Relaxed point defects in TaON (P21/c)

Each is one defect in a periodic cell, named by the atoms that it adds and removes. Nearby atoms may have rearranged, and its site needn't be the most stable one. Unless it was free, the lattice is the bulk crystal's, which may come from another functional.

One interstitial N atom (N33O32Ta32, charge -3), loosely relaxed in r2SCAN:
97
Lattice="-1.7299 0 10.2272 9.0779 0 5.1073 -0.8649 10.0696 5.1136" pbc="T T T"
Ta 0.789 0.221 1.415
N -0.211 3.793 2.647
O 1.63 0.887 3.346
Ta 0.433 2.376 3.97
O 1.98 3.55 4.648
N 3.833 1.273 5.025
N -0.602 3.843 5.212
N 4.381 3.797 5.24
N -0.578 8.817 5.188
O 1.18 1.684 5.947
O 6.159 1.655 5.881
O 1.191 6.673 5.859
Ta 7.878 2.778 6.206
Ta 2.901 7.768 6.218
Ta 2.883 2.801 6.304
Ta -0.051 0.235 6.528
Ta 4.896 0.259 6.565
Ta -0.079 5.286 6.564
Ta 4.865 5.271 6.598
O 6.583 4.169 6.869
O 1.64 9.195 6.865
O 1.629 4.248 6.981
N 8.432 1.319 7.517
N 3.42 1.293 7.59
N 3.387 6.34 7.597
N -1.027 3.755 7.756
N 3.926 3.781 7.811
N -1.029 8.807 7.756
N 3.946 8.797 7.77
O 0.698 0.739 8.447
O 5.742 0.893 8.442
O 5.703 5.922 8.457
O 0.727 5.989 8.453
Ta 7.45 4.847 8.739
Ta 2.481 9.891 8.768
Ta 2.329 4.824 8.906
Ta -0.515 2.242 9.05
Ta 4.449 2.322 9.136
O 1.316 3.066 9.147
Ta 4.455 7.342 9.119
Ta -0.518 7.382 9.142
O 6.189 3.388 9.421
O 6.181 8.433 9.434
O 1.228 8.459 9.419
N 2.995 1.217 10.137
N 8.013 1.285 10.056
N 3.018 6.339 10.149
N 7.961 6.279 10.127
N -1.435 3.712 10.293
N 3.581 3.794 10.336
N -1.48 8.877 10.308
N 3.531 8.894 10.323
N 1.172 4.675 10.771
O 0.326 1.567 10.915
O 5.313 1.638 11.002
O 5.298 6.692 11.019
O 0.251 6.936 11.07
Ta 1.913 2.829 11.247
Ta 7.011 2.769 11.289
Ta 2.054 7.807 11.342
Ta 7.008 7.78 11.318
Ta -0.538 5.09 11.567
Ta 4.023 0.248 11.687
Ta 4.007 5.261 11.681
O 5.751 4.178 11.984
O 5.755 9.224 11.978
O 0.836 9.282 11.959
N 7.525 1.284 12.619
O 0.509 3.466 12.619
N 2.565 1.314 12.69
N 2.545 6.349 12.715
N 7.513 6.344 12.672
N 3.067 3.787 12.889
N -1.853 8.795 12.859
N 3.106 8.799 12.897
O -0.073 5.862 13.494
O 4.873 0.883 13.553
O 4.868 5.91 13.576
Ta 1.602 4.741 13.912
Ta 6.595 4.814 13.891
Ta 1.607 9.85 13.894
Ta 6.579 9.881 13.865
Ta 3.592 2.3 14.222
Ta -1.364 7.302 14.181
Ta 3.603 7.328 14.253
O 5.31 3.407 14.539
O 0.378 8.378 14.509
O 5.339 8.416 14.533
N 7.07 1.19 15.196
N 7.181 6.205 15.242
N 2.122 6.255 15.268
N 2.652 8.835 15.453
O 4.431 6.682 16.13
Ta 6.178 7.731 16.457
O 4.891 9.176 17.104
N 6.605 6.367 17.836
Ta 5.717 9.818 18.969

One interstitial N atom (N33O32Ta32, charge -1), loosely relaxed in r2SCAN:
97
Lattice="-1.7299 0 10.2272 9.0779 0 5.1073 -0.8649 10.0696 5.1136" pbc="T T T"
Ta 0.832 0.199 1.417
N -0.028 3.677 2.61
O 1.643 0.845 3.338
Ta 0.364 2.239 4.047
O 2.071 3.392 4.354
N 3.849 1.224 5.024
N 4.368 3.803 5.224
N -0.61 8.835 5.201
N -0.607 3.835 5.255
O 1.17 1.639 5.914
O 6.141 1.654 5.922
O 1.192 6.673 5.895
Ta 2.898 2.748 6.234
Ta 7.863 2.692 6.19
Ta 2.902 7.769 6.224
Ta 4.897 5.262 6.545
Ta -0.1 0.219 6.574
Ta 4.889 0.229 6.588
Ta -0.082 5.258 6.571
O 6.648 4.364 6.734
O 1.638 4.155 6.897
O 1.656 9.163 6.9
N 8.463 1.086 7.488
N 3.416 1.295 7.576
N 3.404 6.337 7.576
N -1.041 3.75 7.779
N 3.953 3.759 7.78
N -1.002 8.71 7.755
N 3.951 8.789 7.784
N 7.852 3.062 8.198
O 0.747 0.872 8.452
O 5.742 0.907 8.461
O 0.748 5.909 8.464
O 5.682 5.924 8.474
Ta 7.355 4.885 8.745
Ta 2.463 4.817 8.78
Ta 2.463 9.841 8.785
Ta -0.514 2.301 9.108
Ta -0.519 7.314 9.113
Ta 4.437 7.349 9.135
Ta 4.47 2.313 9.157
O 1.198 3.398 9.431
O 1.21 8.418 9.448
O 6.167 8.422 9.444
O 6.004 3.529 9.602
N 2.975 1.24 10.127
N 7.918 1.205 10.145
N 2.971 6.27 10.13
N 7.964 6.279 10.139
N -1.469 3.826 10.306
N -1.452 8.836 10.319
N 3.507 8.843 10.347
N 3.463 3.819 10.352
O 0.334 1.649 10.994
O 5.272 1.644 11.031
O 0.312 6.675 11.015
O 5.276 6.672 11.028
Ta 2.01 2.749 11.336
Ta 6.999 2.775 11.32
Ta 2.025 7.785 11.34
Ta 7.002 7.763 11.335
Ta -0.946 5.29 11.648
Ta 4.022 0.235 11.682
Ta 4.017 5.264 11.694
O 0.758 4.174 11.996
O 0.764 9.19 12.002
O 5.731 9.18 12.004
O 5.706 4.155 12.064
N 2.544 1.291 12.684
N 7.519 1.296 12.675
N 2.54 6.332 12.682
N 7.494 6.29 12.682
N 3.052 3.75 12.904
N -1.904 8.781 12.883
N 3.07 8.793 12.895
O 4.84 0.868 13.586
O -0.125 5.913 13.56
O 4.831 5.91 13.6
Ta 1.577 4.806 13.895
Ta 6.552 4.799 13.892
Ta 6.597 9.845 13.865
Ta 1.589 9.856 13.894
Ta 3.583 2.293 14.237
Ta -1.381 7.329 14.243
Ta 3.592 7.341 14.241
O 5.305 8.433 14.546
O 5.298 3.358 14.554
O 0.331 8.431 14.556
N 7.108 1.23 15.205
N 2.115 6.261 15.23
N 7.068 6.279 15.234
N 2.63 8.856 15.446
O 4.375 6.773 16.145
Ta 6.124 7.795 16.429
O 4.878 9.223 17.11
N 6.651 6.332 17.786
Ta 5.699 9.849 18.996

One interstitial N atom (N33O32Ta32, charge +1), loosely relaxed in r2SCAN:
97
Lattice="-1.7299 0 10.2272 9.0779 0 5.1073 -0.8649 10.0696 5.1136" pbc="T T T"
Ta 0.843 0.229 1.474
N 0.383 2.457 2.225
N -0.162 3.744 2.571
O 1.579 0.715 3.437
Ta 0.396 2.26 4.234
O 2.065 3.382 4.369
N 3.841 1.219 5.021
N -0.606 3.793 5.224
N 4.383 3.793 5.212
N -0.574 8.832 5.257
O 6.149 1.635 5.868
O 1.19 6.653 5.903
O 1.213 1.602 5.962
Ta 7.805 2.787 6.083
Ta 2.935 2.738 6.25
Ta 2.905 7.757 6.226
Ta -0.084 0.165 6.632
Ta 4.903 0.215 6.576
Ta -0.064 5.246 6.581
Ta 4.888 5.244 6.566
O 1.648 4.141 6.892
O 6.583 4.18 6.88
O 1.629 9.171 6.88
N 3.438 1.271 7.581
N 8.35 1.471 7.638
N 3.425 6.308 7.578
N -1.014 3.727 7.759
N 3.96 3.734 7.783
N -1.053 8.827 7.809
N 3.941 8.762 7.78
O 0.765 0.837 8.451
O 5.748 0.866 8.471
O 0.752 5.886 8.462
O 5.722 5.886 8.499
Ta 2.472 4.798 8.781
Ta 7.387 4.812 8.794
Ta 2.457 9.831 8.796
Ta -0.495 2.271 9.135
Ta 4.476 2.273 9.134
Ta -0.491 7.341 9.126
Ta 4.458 7.325 9.139
O 1.224 3.37 9.432
O 6.195 3.357 9.442
O 1.24 8.362 9.447
O 6.183 8.416 9.46
N 3.02 1.202 10.127
N 2.997 6.248 10.135
N 7.945 6.246 10.125
N 7.962 1.162 10.212
N -1.441 3.832 10.266
N 3.527 3.792 10.332
N 3.522 8.836 10.345
N -1.458 8.796 10.37
O 0.435 1.526 10.915
O 5.294 1.635 11.04
O 0.344 6.669 11.007
O 5.291 6.695 11.037
Ta 2.045 2.72 11.314
Ta 2.054 7.764 11.344
Ta 7.008 7.793 11.345
Ta 6.997 2.714 11.36
Ta -0.903 5.281 11.632
Ta 4.036 0.198 11.693
Ta 4.04 5.25 11.683
O 0.761 4.115 11.991
O 5.761 4.17 11.981
O 0.781 9.157 12.013
O 5.767 9.226 12.024
N 2.541 1.266 12.683
N 7.522 1.268 12.724
N 2.552 6.303 12.689
N 7.553 6.34 12.675
N 3.077 3.733 12.881
N -1.905 8.735 12.922
N 3.099 8.767 12.9
O 4.857 0.858 13.58
O -0.106 5.886 13.557
O 4.869 5.911 13.572
Ta 1.602 4.793 13.883
Ta 6.6 4.829 13.851
Ta 1.61 9.821 13.902
Ta 6.54 9.799 13.959
Ta 3.575 2.268 14.215
Ta 3.59 7.3 14.243
Ta -1.359 7.29 14.255
O 5.309 3.393 14.503
O 0.349 8.395 14.561
O 5.315 8.418 14.581
N 2.115 6.243 15.237
N 7.095 6.274 15.226
N 7.102 1.205 15.266
N 2.652 8.815 15.456
O 4.42 6.668 16.139
Ta 6.133 7.737 16.471
O 4.887 9.177 17.126
N 6.676 6.252 17.795
Ta 5.705 9.83 19.027

One interstitial N atom (N33O32Ta32, charge +3), loosely relaxed in r2SCAN:
97
Lattice="-1.7299 0 10.2272 9.0779 0 5.1073 -0.8649 10.0696 5.1136" pbc="T T T"
Ta 0.769 0.213 1.465
N -0.173 3.739 2.646
O 1.605 0.845 3.336
Ta 0.34 2.282 3.986
O 2.094 3.322 4.254
N 3.878 1.183 4.985
N -0.662 3.806 5.169
N 4.376 3.793 5.214
N -0.595 8.844 5.215
O 1.187 1.599 5.859
O 6.147 1.639 5.907
O 1.142 6.662 5.882
Ta 2.931 2.61 6.107
Ta 7.872 2.731 6.215
Ta 2.859 7.766 6.233
Ta -0.209 5.301 6.478
Ta -0.104 0.23 6.568
Ta 4.911 0.188 6.558
O 1.505 4.073 6.627
Ta 4.889 5.255 6.591
O 6.586 4.154 6.889
O 1.622 9.174 6.898
N 3.424 1.248 7.537
N 8.369 1.276 7.568
N 3.359 6.302 7.643
N 3.874 3.694 7.768
N -1.004 3.754 7.757
N -1.02 8.787 7.793
N 3.949 8.758 7.787
Ta 2.202 4.678 8.264
O 0.722 5.954 8.353
O 0.723 0.842 8.454
O 5.722 0.868 8.45
O 5.682 5.892 8.472
Ta 7.41 4.806 8.744
Ta 2.439 9.802 8.77
Ta 4.522 2.22 9.072
Ta -0.511 2.287 9.106
Ta -0.528 7.345 9.145
Ta 4.512 7.363 9.13
O 1.274 3.249 9.335
O 6.167 8.436 9.423
O 6.092 3.423 9.458
O 1.203 8.403 9.474
N 7.926 1.233 10.124
N 3.021 1.302 10.116
N 7.89 6.288 10.093
N 2.578 5.079 10.23
N -1.412 3.792 10.336
N -1.461 8.835 10.34
N 3.072 6.29 10.367
N 3.484 8.788 10.354
N 3.413 4.093 10.51
O 0.31 1.632 11.03
O 5.255 1.699 11.008
O 0.353 6.655 11.013
O 5.341 6.726 11.052
Ta 6.992 2.737 11.325
Ta 7.021 7.808 11.344
Ta 1.956 2.663 11.363
Ta 1.98 7.833 11.409
Ta 4.035 0.24 11.693
Ta -0.928 5.258 11.697
O 0.78 4.141 12.004
Ta 4.21 5.415 11.98
O 0.742 9.21 12.028
O 5.744 9.194 12.017
O 5.755 4.165 12.079
N 2.532 1.263 12.678
N 7.506 1.298 12.677
N 7.482 6.339 12.695
N 2.575 6.363 12.781
N 3.102 3.731 12.879
N -1.901 8.783 12.889
N 3.062 8.805 12.929
O 4.859 0.885 13.564
O -0.109 5.897 13.574
O 4.905 5.956 13.727
Ta 1.599 4.797 13.892
Ta 6.632 4.787 13.946
Ta 6.58 9.829 13.906
Ta 1.569 9.872 13.905
Ta 3.626 2.291 14.235
Ta -1.378 7.327 14.23
Ta 3.548 7.394 14.344
O 5.33 3.394 14.575
O 0.338 8.412 14.563
O 5.288 8.45 14.591
N 7.091 1.229 15.242
N 2.093 6.248 15.302
N 7.109 6.263 15.269
N 2.593 8.874 15.478
O 4.387 6.713 16.201
Ta 6.13 7.779 16.467
O 4.876 9.226 17.113
N 6.656 6.317 17.799
Ta 5.714 9.86 18.997

One interstitial N atom (N33O32Ta32, charge -2, atomic moments summing to 0.8 μB), loosely relaxed in r2SCAN:
97
Lattice="-1.7299 0 10.2272 9.0779 0 5.1073 -0.8649 10.0696 5.1136" pbc="T T T"
Ta 0.794 0.225 1.427
N -0.208 3.764 2.664
O 1.634 0.903 3.344
Ta 0.4 2.336 3.997
O 2.007 3.487 4.592
N 3.841 1.267 5.025
N -0.602 3.839 5.218
N 4.388 3.795 5.248
N -0.575 8.828 5.201
O 1.176 1.664 5.947
O 6.158 1.651 5.884
O 1.202 6.668 5.854
Ta 7.869 2.76 6.217
Ta 2.904 7.778 6.222
Ta 2.888 2.786 6.298
Ta -0.057 0.23 6.547
Ta 4.898 0.252 6.566
Ta -0.074 5.291 6.554
Ta 4.879 5.27 6.594
O 6.594 4.168 6.876
O 1.636 9.189 6.881
O 1.624 4.222 6.964
N 8.418 1.304 7.537
N 3.418 1.287 7.59
N 3.408 6.343 7.589
N -1.022 3.752 7.771
N 3.935 3.772 7.806
N -1.03 8.8 7.769
N 3.946 8.806 7.774
O 5.74 0.89 8.445
O 5.733 5.938 8.44
O 0.755 6.031 8.399
O 0.702 0.769 8.455
Ta 7.45 4.835 8.744
Ta 2.48 9.885 8.775
Ta 2.355 4.851 8.867
Ta -0.533 2.24 9.075
Ta 4.454 2.319 9.135
Ta 4.466 7.348 9.118
Ta -0.51 7.37 9.135
O 1.292 3.108 9.22
O 6.195 3.393 9.426
O 6.182 8.438 9.438
O 1.218 8.469 9.443
N 2.994 1.222 10.138
N 7.996 1.265 10.081
N 3.03 6.339 10.142
N 7.969 6.289 10.095
N -1.445 3.732 10.324
N 3.582 3.798 10.335
N -1.482 8.865 10.323
N 3.531 8.887 10.327
N 1.143 4.703 10.594
O 0.324 1.577 10.936
O 5.312 1.641 11.005
O 5.311 6.689 11.007
O 0.259 6.889 11.09
Ta 1.947 2.833 11.253
Ta 7.01 2.766 11.305
Ta 2.047 7.804 11.345
Ta 7.012 7.784 11.32
Ta -0.693 5.134 11.634
Ta 4.024 0.25 11.686
Ta 4.023 5.266 11.673
O 5.752 4.173 11.988
O 5.754 9.216 11.983
O 0.817 9.263 11.984
O 0.515 3.613 12.513
N 7.518 1.28 12.638
N 2.561 1.325 12.687
N 2.53 6.325 12.692
N 7.519 6.334 12.656
N 3.056 3.794 12.886
N -1.883 8.776 12.876
N 3.097 8.788 12.896
O -0.064 5.865 13.532
O 4.868 0.883 13.555
O 4.867 5.914 13.563
Ta 1.603 4.744 13.946
Ta 6.59 4.812 13.887
Ta 1.607 9.851 13.899
Ta 6.571 9.867 13.873
Ta 3.595 2.301 14.221
Ta -1.349 7.304 14.188
Ta 3.601 7.32 14.241
O 5.311 3.408 14.541
O 0.371 8.392 14.525
O 5.33 8.412 14.534
N 7.064 1.2 15.212
N 7.166 6.216 15.216
N 2.13 6.259 15.264
N 2.653 8.837 15.453
O 4.442 6.675 16.12
Ta 6.171 7.743 16.447
O 4.889 9.175 17.104
N 6.715 6.309 17.765
Ta 5.709 9.822 18.98

One interstitial N atom (N33O32Ta32, charge +2, atomic moments summing to 0.8 μB), loosely relaxed in r2SCAN:
97
Lattice="-1.7299 0 10.2272 9.0779 0 5.1073 -0.8649 10.0696 5.1136" pbc="T T T"
Ta 0.845 0.212 1.464
N 0.341 2.494 2.259
N -0.13 3.748 2.602
O 1.581 0.748 3.42
Ta 0.433 2.235 4.323
O 2.072 3.386 4.392
N 3.837 1.217 5.024
N -0.575 3.785 5.221
N 4.398 3.792 5.212
N -0.577 8.827 5.252
O 6.148 1.619 5.848
O 1.194 6.651 5.903
O 1.232 1.579 5.991
Ta 7.754 2.782 6.025
Ta 2.907 7.758 6.227
Ta 2.958 2.744 6.264
Ta -0.094 0.141 6.649
Ta 4.892 0.204 6.578
Ta -0.052 5.254 6.59
Ta 4.889 5.252 6.564
O 1.656 4.135 6.904
O 6.607 4.166 6.869
O 1.628 9.167 6.883
N 3.44 1.272 7.59
N 8.379 1.493 7.614
N 3.428 6.307 7.577
N -1.009 3.728 7.758
N 3.979 3.739 7.787
N -1.062 8.838 7.806
N 3.94 8.764 7.78
O 0.754 0.837 8.465
O 5.753 0.87 8.462
O 0.757 5.897 8.459
O 5.731 5.886 8.487
Ta 2.473 4.796 8.784
Ta 7.38 4.823 8.796
Ta 2.457 9.831 8.793
Ta -0.497 2.265 9.137
Ta 4.476 2.272 9.138
Ta 4.454 7.326 9.139
Ta -0.489 7.35 9.123
O 1.209 3.381 9.442
O 6.209 3.356 9.443
O 1.23 8.384 9.453
O 6.182 8.411 9.457
N 3.015 1.203 10.129
N 2.992 6.249 10.134
N 7.951 6.236 10.128
N 7.966 1.159 10.201
N -1.483 3.843 10.282
N 3.526 3.79 10.329
N 3.522 8.831 10.342
N -1.464 8.798 10.369
O 0.412 1.539 10.925
O 5.299 1.631 11.035
O 0.349 6.678 11.002
O 5.291 6.692 11.032
Ta 2.04 2.723 11.313
Ta 2.055 7.767 11.344
Ta 7.003 7.792 11.341
Ta 6.993 2.716 11.356
Ta -0.884 5.301 11.63
Ta 4.034 0.197 11.689
Ta 4.038 5.25 11.678
O 0.759 4.12 11.996
O 5.764 4.169 11.973
O 0.774 9.152 12.026
O 5.765 9.23 12.021
N 2.531 1.263 12.678
N 7.519 1.265 12.718
N 2.552 6.303 12.69
N 7.557 6.345 12.673
N 3.072 3.732 12.875
N -1.909 8.729 12.923
N 3.098 8.769 12.899
O 4.851 0.853 13.571
O -0.102 5.886 13.557
O 4.871 5.907 13.567
Ta 6.602 4.843 13.838
Ta 1.608 4.796 13.884
Ta 1.608 9.819 13.908
Ta 6.523 9.789 13.954
Ta 3.559 2.259 14.198
Ta 3.587 7.299 14.24
Ta -1.357 7.287 14.258
O 5.298 3.38 14.476
O 0.346 8.395 14.566
O 5.312 8.411 14.577
N 2.115 6.242 15.24
N 7.103 6.279 15.22
N 7.092 1.205 15.264
N 2.654 8.812 15.454
O 4.427 6.659 16.133
Ta 6.132 7.732 16.467
O 4.887 9.173 17.123
N 6.684 6.246 17.792
Ta 5.695 9.824 19.02

One interstitial N atom (N65O64Ta64, atomic moments summing to 0.8 μB), loosely relaxed in r2SCAN:
193
Lattice="-8.213 0 -10.2209 9.9429 -10.0696 -0.0063 -9.9429 -10.0696 0.0063" pbc="T T T"
N -7.952 -16.312 -10.161
N -12.919 -11.292 -10.116
N -7.948 -11.294 -10.117
N -2.974 -11.296 -10.113
N -12.92 -6.259 -10.109
N -7.949 -6.267 -10.107
N -2.976 -6.271 -10.125
N -7.946 -1.235 -10.126
O -1.193 -8.427 -9.453
O -6.156 -18.489 -9.447
O -6.168 -13.457 -9.448
O -1.197 -13.464 -9.434
O -11.169 -13.392 -9.428
O -11.142 -8.427 -9.428
O -6.167 -8.431 -9.427
O -6.162 -3.397 -9.438
Ta -9.436 -17.443 -9.217
Ta -14.383 -12.373 -9.115
Ta -9.433 -12.359 -9.121
Ta -4.446 -12.354 -9.117
Ta -14.394 -7.324 -9.115
Ta -9.428 -7.327 -9.108
Ta -4.452 -7.33 -9.112
Ta -9.425 -2.297 -9.113
Ta -7.405 -14.85 -8.815
Ta -2.457 -14.877 -8.768
Ta 2.567 -9.873 -8.806
Ta -12.398 -9.841 -8.765
Ta -7.427 -9.846 -8.766
Ta -2.457 -9.848 -8.757
Ta -7.424 -4.811 -8.768
Ta -2.442 -4.816 -8.796
O -10.633 -15.811 -8.568
O -5.71 -15.967 -8.464
O -15.636 -10.96 -8.446
O -0.75 -10.957 -8.445
O -10.678 -10.93 -8.449
O -5.713 -10.95 -8.45
O -10.69 -5.911 -8.443
O -5.709 -5.914 -8.449
N -8.893 -13.843 -7.779
N -3.937 -13.811 -7.771
N 1.081 -8.927 -7.82
N -13.875 -8.778 -7.764
N -8.904 -8.786 -7.766
N -3.93 -8.783 -7.765
N -8.908 -3.759 -7.769
N -3.93 -3.739 -7.766
N -8.227 -16.481 -7.605
N -3.413 -16.392 -7.559
N -13.341 -11.354 -7.555
N -8.387 -11.374 -7.56
N -3.406 -11.354 -7.559
N 1.578 -11.391 -7.574
N -8.381 -6.328 -7.559
N -3.397 -6.322 -7.564
N 0.58 -7.095 -7.188
O -6.604 -14.243 -6.894
O -1.633 -14.231 -6.88
O -11.572 -9.194 -6.874
O -6.603 -9.203 -6.877
O -1.601 -9.161 -6.884
O 3.371 -9.235 -6.886
O -6.597 -4.167 -6.882
O -1.649 -4.145 -6.861
Ta -9.946 -15.279 -6.56
Ta -4.887 -15.331 -6.562
Ta -9.86 -10.299 -6.558
Ta -4.889 -10.295 -6.559
Ta 0.092 -10.314 -6.559
Ta -9.859 -5.264 -6.561
Ta -4.882 -5.261 -6.563
Ta -14.816 -10.3 -6.549
Ta -2.886 -17.848 -6.214
Ta -7.86 -12.823 -6.214
Ta -2.892 -12.814 -6.214
Ta 2.09 -12.825 -6.219
Ta -7.859 -7.78 -6.215
Ta -2.886 -7.767 -6.189
Ta -2.907 -2.726 -6.202
Ta 2.145 -7.848 -6.14
O -6.125 -16.747 -5.86
O -11.123 -11.708 -5.886
O -6.148 -11.72 -5.898
O -1.184 -11.715 -5.893
O -11.118 -6.68 -5.893
O -6.15 -6.68 -5.9
O -6.136 -1.651 -5.893
O -1.314 -6.556 -5.763
N -4.36 -18.91 -5.208
N -9.343 -13.861 -5.208
N -4.369 -13.879 -5.216
N 0.602 -13.88 -5.221
N 0.587 -8.871 -5.179
N -9.339 -8.842 -5.217
N -4.372 -8.841 -5.211
N -4.371 -3.805 -5.212
N -3.826 -16.329 -5.002
N -8.81 -11.298 -5.006
N -3.843 -11.299 -5.006
N 1.14 -11.317 -5.007
N -8.809 -6.265 -5.01
N -3.873 -6.26 -4.991
N 1.118 -6.234 -4.985
N -3.839 -1.228 -4.995
O -2.059 -18.499 -4.324
O -7.028 -13.471 -4.331
O -2.063 -13.463 -4.328
O 2.914 -13.469 -4.327
O -7.036 -8.43 -4.326
O -2.066 -8.434 -4.315
O 2.912 -8.439 -4.299
O -2.065 -3.392 -4.318
Ta -5.303 -17.386 -3.997
Ta -10.291 -12.362 -4.002
Ta -5.322 -12.361 -4.007
Ta -0.352 -12.363 -4.015
Ta -10.289 -7.329 -4.012
Ta -5.33 -7.326 -4.001
Ta -0.349 -7.305 -4.003
Ta -5.323 -2.293 -4
Ta -3.317 -14.873 -3.658
Ta 1.652 -14.88 -3.669
Ta -8.291 -9.847 -3.663
Ta -3.322 -9.842 -3.657
Ta 6.623 -9.842 -3.658
Ta 1.649 -4.809 -3.655
Ta 1.63 -9.859 -3.638
Ta -3.322 -4.809 -3.65
O -6.576 -15.985 -3.329
O -1.603 -15.974 -3.348
O 3.36 -10.951 -3.337
O -11.55 -10.944 -3.333
O -6.578 -10.946 -3.341
O -1.607 -10.946 -3.34
O -6.583 -5.909 -3.335
O -1.623 -5.911 -3.286
N -4.798 -13.815 -2.661
N 0.174 -13.814 -2.668
N -9.765 -8.782 -2.668
N -4.799 -8.78 -2.655
N 5.139 -8.781 -2.66
N -4.8 -3.745 -2.654
N 0.168 -3.745 -2.656
N 0.167 -8.773 -2.641
N 0.702 -16.394 -2.473
N 0.688 -11.357 -2.453
N -4.27 -16.391 -2.45
N -9.242 -11.36 -2.45
N -4.275 -11.357 -2.45
N 5.667 -11.358 -2.45
N -4.28 -6.323 -2.441
N 0.694 -6.318 -2.435
O -2.494 -14.227 -1.764
O 2.473 -14.225 -1.774
O -7.462 -9.196 -1.773
O -2.499 -9.194 -1.763
O 2.473 -9.2 -1.761
O 7.447 -9.199 -1.776
O -2.5 -4.155 -1.756
O 2.48 -4.161 -1.766
Ta -0.777 -15.323 -1.475
Ta -10.721 -10.303 -1.456
Ta 4.187 -10.297 -1.45
Ta -5.755 -15.332 -1.449
Ta -5.752 -10.295 -1.45
Ta -0.785 -10.284 -1.447
Ta -5.752 -5.255 -1.447
Ta -0.787 -5.263 -1.437
Ta 1.231 -17.841 -1.13
Ta -3.753 -12.804 -1.103
Ta 1.216 -12.804 -1.115
Ta 6.191 -12.811 -1.103
Ta -3.756 -7.777 -1.097
Ta 1.217 -7.778 -1.095
Ta 6.177 -7.784 -1.119
Ta 1.221 -2.749 -1.105
O -2.043 -16.763 -0.818
O -7.011 -11.712 -0.783
O -2.039 -11.703 -0.788
O 2.931 -11.71 -0.783
O -7.01 -6.671 -0.787
O -2.046 -6.676 -0.766
O 2.933 -6.678 -0.782
O -2.04 -1.639 -0.78
N -0.236 -18.915 -0.134
N -5.229 -13.878 -0.109
N -0.26 -13.861 -0.118
N 4.709 -13.872 -0.104
N -5.234 -8.837 -0.1
N -0.264 -8.839 -0.093
N 4.712 -8.846 -0.1
N -0.257 -3.805 -0.098
